Relaxed crystal structures

Ru2VGa (Fm-3m), relaxed in PBE:
{"group": "Fm-3m", "cell": {"a": 6.018}, "sites": [["Ga", "4a", 0, 0, 0], ["V", "4b", 0.5, 0.5, 0.5], ["Ru", "8c", 0.25, 0.25, 0.25]]}

Os2VGa (Fm-3m), relaxed in PBE:
{"group": "Fm-3m", "cell": {"a": 6.058}, "sites": [["Ga", "4a", 0, 0, 0], ["V", "4b", 0.5, 0.5, 0.5], ["Os", "8c", 0.25, 0.25, 0.25]]}

Ru2TaGa (Fm-3m), relaxed in PBE:
{"group": "Fm-3m", "cell": {"a": 6.194}, "sites": [["Ga", "4a", 0, 0, 0], ["Ta", "4b", 0.5, 0.5, 0.5], ["Ru", "8c", 0.25, 0.25, 0.25]]}

Re2Ga (I4/mmm), relaxed in PBE:
{"group": "I4/mmm", "cell": {"a": 2.986, "c": 9.833}, "sites": [["Ga", "2a", 0, 0, 0], ["Re", "4e", 0, 0, 0.3314]]}

TaMoOs4Ga2 (P4/mmm), relaxed in PBE:
{"group": "P4/mmm", "cell": {"a": 4.389, "c": 6.213}, "sites": [["Ta", "1a", 0, 0, 0], ["Mo", "1d", 0.5, 0.5, 0.5], ["Ga", "1c", 0.5, 0.5, 0], ["Ga", "1b", 0, 0, 0.5], ["Os", "4i", 0, 0.5, 0.2527]]}

WReRuGa (F-43m), relaxed in PBE:
{"group": "F-43m", "cell": {"a": 6.188}, "sites": [["Ga", "4a", 0, 0, 0], ["W", "4b", 0.5, 0.5, 0.5], ["Ru", "4c", 0.25, 0.25, 0.25], ["Re", "4d", 0.75, 0.75, 0.75]]}

ReGaSi (P4/nmm), relaxed in PBE:
{"group": "P4/nmm", "origin": 2, "cell": {"a": 3.21, "c": 8.116}, "sites": [["Si", "2c", 0.25, 0.25, 0.0845], ["Ga", "2c", 0.25, 0.25, 0.4136], ["Re", "2c", 0.25, 0.25, 0.7712]]}

TaVOs4Ga2 (P4/mmm), relaxed in PBE:
{"group": "P4/mmm", "cell": {"a": 4.347, "c": 6.162}, "sites": [["Ta", "1a", 0, 0, 0], ["V", "1d", 0.5, 0.5, 0.5], ["Ga", "1c", 0.5, 0.5, 0], ["Ga", "1b", 0, 0, 0.5], ["Os", "4i", 0, 0.5, 0.2576]]}

Os2TaGa (Fm-3m), relaxed in PBE:
{"group": "Fm-3m", "cell": {"a": 6.242}, "sites": [["Ga", "4a", 0, 0, 0], ["Ta", "4b", 0.5, 0.5, 0.5], ["Os", "8c", 0.25, 0.25, 0.25]]}

Os3Ga2B2 (Cmmm), relaxed in PBE:
{"group": "Cmmm", "cell": {"a": 2.949, "b": 20.03, "c": 2.86}, "sites": [["Os", "2c", 0.5, 0, 0.5], ["Os", "4j", 0, 0.3211, 0.5], ["Ga", "4i", 0, 0.0822, 0], ["B", "4i", 0, 0.2233, 0]]}

Re3Ga2B2 (Cmmm), no spin, relaxed in PBE:
{"group": "Cmmm", "cell": {"a": 3.062, "b": 17.85, "c": 3.08}, "sites": [["Re", "2c", 0.5, 0, 0.5], ["Re", "4j", 0, 0.3196, 0.5], ["Ga", "4i", 0, 0.0826, 0], ["B", "4i", 0, 0.2214, 0]]}
